Relaxed surfaces of SrAu2F8 (I422)

Miller indices refer to the conventional cell with roughly a = 5.7 Å, c = 10.9 Å. A slab's termination, or an adsorbate's site, needn't be the most stable one. Unless it was free, the lattice is the bulk crystal's, which may come from another functional.

A (101) slab (6 Au, 24 F and 3 Sr atoms), relaxed in r2SCAN:
33
Lattice="5.7282 0 0 -2.8641 6.2414 0 0 0 31.1589" pbc="T T F"
F 1.432 2.964 7.973
F 1.015 5.432 8.967
Au 0.103 3.728 9.077
F -0.794 2.02 9.269
F -1.296 4.532 10.196
F 1.823 1.612 10.386
Sr 5.631 0.001 10.489
F 1.837 4.123 11.512
Au 2.827 2.484 11.782
F 3.873 0.872 12.011
F 0.897 0.37 12.792
F 3.781 3.3 13.256
F 0.989 2.767 14.091
Au -0.033 1.137 14.304
F 1.879 5.718 14.581
F -1.038 5.294 15.404
Sr 2.835 3.613 15.579
F 4.69 1.931 15.755
F 1.879 1.508 16.578
Au -0.033 6.089 16.855
F 0.989 4.459 17.068
F 3.781 3.926 17.903
F 3.761 0.615 18.367
F 1.009 0.112 19.148
Au 2.827 4.742 19.376
F 1.837 3.103 19.647
Sr 2.767 0.983 20.67
F 1.823 5.614 20.773
F 4.433 2.693 20.963
F -0.794 5.206 21.89
Au 0.103 3.497 22.082
F 1.015 1.794 22.192
F 1.432 4.261 23.186

A (001) slab (4 Au, 16 F and 2 Sr atoms), relaxed in r2SCAN:
22
Lattice="5.7282 0 0 0 5.7282 0 0 0 26.491" pbc="T T F"
Au 2.864 0 8.841
F 1.549 1.405 8.907
F 4.171 1.413 8.896
F 1.557 4.315 8.896
F 4.179 4.323 8.907
Sr 2.864 2.864 10.434
F 3.805 0.988 11.862
F 1.012 1.935 11.896
F 4.716 3.793 11.896
F 1.923 4.74 11.862
Au 2.864 0 13.235
Au 0 2.864 13.256
F 3.876 0.929 14.595
F 0.941 1.876 14.629
F 4.787 3.852 14.629
F 1.852 4.799 14.595
Sr 0 0 16.057
F 1.307 1.451 17.595
F 4.414 1.459 17.584
F 1.315 4.269 17.584
F 4.421 4.278 17.595
Au 0 2.864 17.65

A (112) slab (8 Au, 32 F and 4 Sr atoms), relaxed in r2SCAN:
44
Lattice="6.8672 0 0 0 8.1008 0 0 0 29.038" pbc="T T F"
F 3.306 1.626 7.729
F 1.981 7.021 8.651
F 5.482 2.018 9.291
F 4.634 7.369 9.42
Au 3.324 5.92 9.522
Au 3.568 1.947 9.579
F 2.122 4.457 9.6
Sr 0.032 0.066 9.653
F 1.66 1.786 9.899
F 4.642 4.856 10.443
F 0.634 6.262 11.04
F 3.806 2.254 11.496
F 6.824 0.763 12.026
F 6.793 3.52 12.114
F 2.929 6.144 12.534
Au 1.047 2.134 12.861
Sr 4.47 4.169 12.863
Au 1.032 6.185 12.927
F 6.001 6.139 13.294
F 2.174 3.5 13.634
F 2.107 0.748 13.7
F 5.17 2.159 14.214
F 1.397 6.209 14.824
F 4.46 4.799 15.338
F 4.394 7.55 15.404
F 0.566 2.088 15.743
Au 5.535 2.135 16.111
Sr 2.097 0.118 16.175
Au 5.521 6.184 16.177
F 3.639 2.094 16.504
F 6.642 7.571 16.924
F 6.611 4.813 17.012
F 2.761 6.305 17.542
F 5.933 2.211 17.998
F 1.925 0.805 18.595
F 4.908 5.836 19.139
F 4.445 0.407 19.438
Sr 6.535 4.117 19.385
Au 3.243 1.87 19.516
Au 3 5.998 19.459
F 1.933 3.319 19.618
F 1.086 6.068 19.747
F 4.587 2.971 20.387
F 3.261 5.676 21.309

A (213) slab (10 Au, 40 F and 5 Sr atoms), relaxed in r2SCAN with the first 26 atoms held:
55
Lattice="6.8672 0 0 2.389 12.5838 0 0 0 27.9032" pbc="T T F"
F 5.343 1.99 11.717
F 6.11 6.265 11.781
F 2.363 4.757 11.911
Au 3.434 1.956 12.027
F 6.949 11.758 12.07
F 1.524 1.83 12.313
F 3.147 10.321 12.298
F 2.308 7.393 12.7
Au 3.434 5.867 13.08
F 4.504 4.32 13.534
Sr 6.867 7.822 13.606
F 5.343 9.813 13.823
F 3.721 1.504 13.886
F 9.23 12.58 14.017
Au 3.434 9.778 14.133
F 4.56 6.996 14.175
F 7.625 5.559 14.404
F 8.391 9.652 14.418
F 6.786 2.632 14.805
Au 1.045 1.105 15.186
F 4.504 12.143 15.639
Sr 4.478 3.061 15.712
F 2.954 5.051 15.928
F 3.721 9.326 15.992
F 6.841 7.818 16.122
Au 1.045 5.017 16.238
F 5.65 6.703 7.98
F 4.412 3.822 8.194
F 4.433 1.078 8.337
Au 5.682 2.446 8.719
F 7.041 3.817 9.083
F 6.916 1.084 9.323
Sr 2.409 4.696 9.42
F 7.81 6.607 9.607
Au 5.892 6.52 9.851
F 4.722 9.375 10.011
F 3.974 6.378 10.1
F 3.084 2.496 10.214
F 4.621 12.053 10.644
Au 5.804 10.56 11.022
F 6.978 9.088 11.448
Sr 6.853 0 11.531
F 2.187 2.186 16.299
F 5.991 4.836 16.502
F 5.255 1.097 16.874
F 2.38 7.332 17.282
Au 8.017 8.764 17.325
F 6.7 10.216 17.416
Sr 4.422 10.905 17.764
F 1.335 4.441 18.025
F 0.474 0.102 18.294
Au 5.417 0.085 18.542
F 2.375 9.752 18.464
F 3.491 0.042 18.728
F 7.972 11.704 20.159

A (213) slab (16 Au, 64 F and 8 Sr atoms), relaxed in r2SCAN with the first 24 atoms held:
88
Lattice="6.8672 0 0 2.389 12.5838 0 0 0 34.22" pbc="T T F"
F 6.786 2.632 14.805
Au 1.045 1.105 15.186
F 4.504 12.143 15.639
Sr 4.478 3.061 15.712
F 2.954 5.051 15.928
F 3.721 9.326 15.992
F 6.841 7.818 16.122
Au 1.045 5.017 16.238
F 2.171 2.235 16.281
F 5.236 0.798 16.509
F 6.002 4.891 16.524
F 6.786 10.454 16.911
Au 7.912 8.928 17.291
F 2.115 7.381 17.745
Sr 4.478 10.883 17.818
F 0.565 0.29 18.034
F 1.332 4.565 18.098
F 4.452 3.057 18.228
Au 5.523 0.255 18.344
F 2.171 10.057 18.386
F 3.613 0.13 18.63
F 5.236 8.62 18.615
F 4.397 5.693 19.016
Au 5.523 4.166 19.397
F 5.646 6.525 7.932
F 4.354 3.762 8.175
F 4.388 1.039 8.288
Au 5.639 2.398 8.689
F 6.997 3.765 9.079
F 6.894 1.048 9.271
Sr 2.376 4.619 9.406
F 7.802 6.564 9.564
Au 5.884 6.467 9.81
F 3.968 6.287 10.064
F 3.074 2.444 10.278
F 4.64 9.116 10.251
F 4.527 11.876 10.422
Au 5.787 10.481 10.899
F 7.043 9.12 11.439
Sr 0.051 0.006 11.501
F 7.007 11.866 11.546
F 5.387 2.017 11.713
F 6.103 6.366 11.754
F 2.334 4.721 11.886
Au 3.491 1.9 12.08
F 3.07 10.334 12.319
F 1.592 1.727 12.41
F 2.297 7.376 12.663
Au 3.412 5.847 13.045
F 4.473 4.293 13.512
Sr 6.846 7.82 13.575
F 5.31 9.819 13.798
F 3.858 1.42 13.913
F 6.837 -0.001 14.016
F 4.532 6.976 14.143
Au 3.404 9.776 14.137
F 7.624 5.559 14.403
F 8.367 9.645 14.444
F 6.612 2.622 19.813
Sr 2.107 6.11 19.946
F 7.465 8.143 20.11
F 8.204 12.379 20.202
Au 5.562 8.09 20.446
F 4.421 10.863 20.358
F 6.648 5.301 20.487
F 2.84 3.949 20.794
F 3.659 7.95 20.777
F 2.032 0.892 21.07
Au 5.531 11.96 21.502
Sr 6.594 1.403 21.971
F 6.589 10.412 21.997
F 5.021 3.214 22.241
F 5.918 7.689 22.303
F 1.965 6.191 22.469
F 4.316 0.459 22.579
Au 3.109 3.21 22.592
F 1.193 3.123 22.882
F 2.888 12.063 23.214
F 4.441 5.613 23.375
Au 3.237 7.048 23.635
F 1.945 8.492 23.92
Sr 6.528 9.213 24.129
F 3.385 2.504 24.329
F 4.959 10.992 24.608
F 4.536 7.945 24.769
Au 3.035 11.002 24.852
F 7.977 10.978 25.038
F 3.194 9.983 26.437
